Relaxed structures from a DFT study of the aqueous equilibrium [AsO2(OH)2]⁻ + C3H4O4 ⇌ [As(C3H2O4)(OH)4]⁻; ligand, in any protonation state: malonate

They can include metastable forms and fragments. Learned potentials proposed many of the starting structures.

A dissolved species (1 As, 3 C, 6 H and 8 O atoms, charge -1, singlet), relaxed in B3LYP-D4 in a continuum of water:
18
pbc="F F F"
As -1.22 -0.992 0.764
O 0.534 -0.092 0.635
C 1.354 -0.189 -0.378
O 1.495 -1.228 -1.038
C 2.061 1.091 -0.717
C 1.11 2.12 -1.381
O -0.143 1.933 -1.317
O 1.658 3.095 -1.939
H 2.908 0.9 -1.388
H 2.44 1.558 0.205
O -0.947 -0.699 2.478
O -2.802 -1.811 0.962
O -0.589 -2.436 0.021
O -1.853 0.303 -0.208
H -1.7 -1.058 2.983
H 0.281 -2.208 -0.419
H -1.12 0.906 -0.575
H -3.467 -1.194 1.311

A dissolved species (1 As, 3 C, 4 H and 7 O atoms, charge -1, singlet), relaxed in B3LYP-D4 in a continuum of water:
15
pbc="F F F"
As 1.358 -0.046 -1.323
O 0.598 -1.21 -0.103
C -0.604 -1.226 0.474
O -0.927 -2.2 1.13
C -1.525 -0.022 0.34
C -1.283 0.99 1.463
O -0.229 1.771 1.37
O -2.04 1.07 2.419
H -1.396 0.473 -0.632
H -2.554 -0.383 0.433
O 1.219 1.488 -0.701
O 0.793 -0.452 -2.813
O 3.021 -0.538 -1.041
H 0.34 1.636 0.521
H 3.228 -1.351 -1.537

A dissolved species (1 As, 3 C, 8 H and 9 O atoms, charge -1, singlet), relaxed in B3LYP-D4 in a continuum of water:
21
pbc="F F F"
As 0.019 0.153 1.93
O 0.349 0.488 -0.089
C 0.083 -0.28 -1.072
O -0.354 -1.45 -0.97
C 0.322 0.337 -2.439
C 0.199 -0.557 -3.662
O 0.496 -0.152 -4.774
O -0.259 -1.785 -3.486
H -0.405 1.158 -2.563
H 1.313 0.815 -2.456
O -0.199 0.033 3.727
O 1.835 0.1 2.092
O 0.024 -1.638 1.697
O 0.052 2.003 1.905
O -1.776 0.167 1.544
H -0.412 -1.923 -2.497
H -1.148 -0.049 3.913
H 2.151 1.015 2.16
H -0.184 -1.82 0.753
H -0.056 2.289 2.826
H -2.049 1.095 1.462

A dissolved species (1 As, 3 C, 6 H and 8 O atoms, charge -1, singlet), relaxed in B3LYP-D4 in a continuum of water:
18
pbc="F F F"
As -1.4 -0.728 0.713
O 0.37 0.148 0.703
C 1.373 -0.187 -0.067
O 1.619 -1.358 -0.387
C 2.162 0.982 -0.583
C 1.383 1.782 -1.658
O 0.14 1.572 -1.803
O 2.049 2.608 -2.32
H 3.117 0.647 -1.008
H 2.369 1.679 0.243
O -1.438 -0.043 2.334
O -3.077 -1.36 0.74
O -0.673 -2.301 0.5
O -1.797 0.258 -0.655
H -2.328 -0.176 2.708
H 0.277 -2.175 0.204
H -0.989 0.756 -1.022
H -3.157 -2.105 1.359

A dissolved species with 12 outer waters (1 As, 3 C, 30 H and 20 O atoms, charge -1, singlet), relaxed in B3LYP-D4 in a continuum of water:
54
pbc="F F F"
As 0.764 -1.95 0.54
O 1.888 -0.298 0.291
C 3.078 -0.258 -0.23
O 3.914 -1.164 -0.094
C 3.336 0.974 -1.058
C 2.384 1.071 -2.261
O 1.612 0.103 -2.52
O 2.44 2.128 -2.943
H 4.372 0.988 -1.423
H 3.183 1.869 -0.436
O 0.062 -0.958 1.789
O -0.325 -3.343 0.667
O 2.209 -2.847 0.97
O 0.349 -1.764 -1.136
H -0.862 -1.246 2.066
H 3.016 -2.323 0.677
H 0.884 -1.041 -1.581
H -0.435 -3.638 1.617
O -0.954 1.02 -2.891
H -0.073 0.598 -2.766
H -0.768 1.674 -3.6
O 2.066 -3.554 3.694
H 2.217 -2.77 4.244
H 2.223 -3.252 2.774
O -0.562 -4.156 3.212
H -1.147 -3.553 3.695
H 0.352 -3.93 3.517
O -2.819 1.385 2.545
H -1.879 1.639 2.327
H -3.06 1.891 3.336
O -0.294 1.846 1.701
H -0.039 0.904 1.62
H -0.517 2.141 0.783
O -1.191 2.769 -0.724
H -1.051 2.151 -1.478
H -2.139 2.637 -0.492
O -2.894 -2.345 0.007
H -2.94 -1.949 0.904
H -2.016 -2.78 0.032
O -2.448 -1.284 2.546
H -2.663 -1.728 3.38
H -2.676 -0.325 2.666
O -3.233 -0.145 -1.654
H -2.41 0.162 -2.088
H -2.996 -0.935 -1.112
O 0.348 2.823 -4.586
H 0.521 2.512 -5.487
H 1.14 2.544 -4.061
O 4.003 4.244 -2.181
H 3.638 5.003 -2.66
H 3.439 3.48 -2.456
O -3.807 2.014 -0.023
H -3.664 1.193 -0.556
H -3.575 1.769 0.898

A dissolved species with 12 outer waters (1 As, 3 C, 32 H and 21 O atoms, charge -1, singlet), relaxed in B3LYP-D4 in a continuum of water:
57
pbc="F F F"
As -0.651 -0.136 0.87
O -0.267 -0.024 -1.134
C -0.519 -0.874 -2.053
O -1.017 -2.007 -1.867
C -0.152 -0.402 -3.446
C -0.406 -1.341 -4.607
O -0.14 -1.011 -5.757
O -0.92 -2.527 -4.351
H -0.68 0.543 -3.646
H 0.918 -0.138 -3.45
O -0.858 -0.058 2.655
O 1.172 -0.345 1.043
O -0.782 -1.949 0.82
O -0.423 1.695 0.691
O -2.408 0 0.458
H -1.068 -2.594 -3.353
H -1.762 -0.341 2.956
H 1.616 0.522 1.212
H -0.967 -2.225 -0.106
H -0.353 2.077 1.58
H -2.581 0.797 -0.101
O 1.081 2.732 -1.285
H 0.596 2.356 -0.503
H 1.458 3.57 -0.979
O 0.8 1.594 4.035
H 1.161 1.111 4.794
H 0.176 0.962 3.597
O 3.045 0.964 -2.275
H 2.355 1.558 -1.91
H 2.878 0.093 -1.851
O 2.529 1.894 1.92
H 2.004 1.836 2.756
H 3.418 1.592 2.161
O -3.14 2.071 -1.214
H -2.419 2.395 -1.811
H -3.401 2.848 -0.699
O 2.126 -1.678 3.249
H 1.985 -1.073 3.993
H 1.768 -1.192 2.465
O -1.137 2.904 -2.903
H -0.302 2.909 -2.374
H -1.255 3.819 -3.199
O -2.021 -3.223 4.707
H -1.64 -3.069 5.585
H -1.238 -3.327 4.1
O 0.015 -3.488 2.934
H -0.32 -3.007 2.14
H 0.796 -2.947 3.191
O 0.81 1.601 -6.21
H 0.498 0.681 -6.067
H 1.3 1.566 -7.044
O -3.188 -0.986 3.665
H -3.52 -0.426 4.383
H -2.817 -1.79 4.112
O 2.52 -1.5 -1.011
H 2.012 -1.126 -0.247
H 3.316 -1.887 -0.618
